Relaxed crystal structures

Be2Al3PN6 (P31m), relaxed in r2SCAN:
{"group": "P31m", "cell": {"a": 5.18, "c": 4.774}, "sites": [["P", "1a", 0, 0, 0], ["Be", "2b", "1/3", "2/3", 1.0205], ["Al", "3c", 0.3387, 0, 0.4991], ["N", "1a", 0, 0, 0.3518], ["N", "2b", "1/3", "2/3", 0.3753], ["N", "3c", 0.3072, 0, 0.896]]}

Al3SiCN3 (Cmc21), relaxed in r2SCAN:
{"group": "Cmc2_1", "cell": {"a": 6.184, "b": 10.732, "c": 5.021}, "sites": [["Si", "4a", 0, 0.081, 0], ["Al", "4a", 0, 0.582, 0.0115], ["Al", "8b", 0.2503, 0.3344, 0.0053], ["C", "4a", 0, 0.0778, 0.3649], ["N", "4a", 0, 0.5836, 0.3898], ["N", "8b", 0.2596, 0.3354, 0.3895]]}

BeAl2SiN4 (Pna21), relaxed in r2SCAN:
{"group": "Pna2_1", "cell": {"a": 10.372, "b": 5.989, "c": 4.822}, "sites": [["Be", "4a", 0.1648, -0.0002, 0], ["Al", "4a", 0.1682, 0.4998, 0.9956], ["Si", "4a", 0.4144, 0.2531, -0.0006], ["Al", "4a", 0.4189, 0.7455, 0.9955], ["N", "4a", 0.1631, 0.9876, 0.3684], ["N", "4a", 0.1672, 0.512, 0.3882], ["N", "4a", 0.4108, 0.2591, 0.3624], ["N", "4a", 0.4244, 0.7442, 0.3887]]}
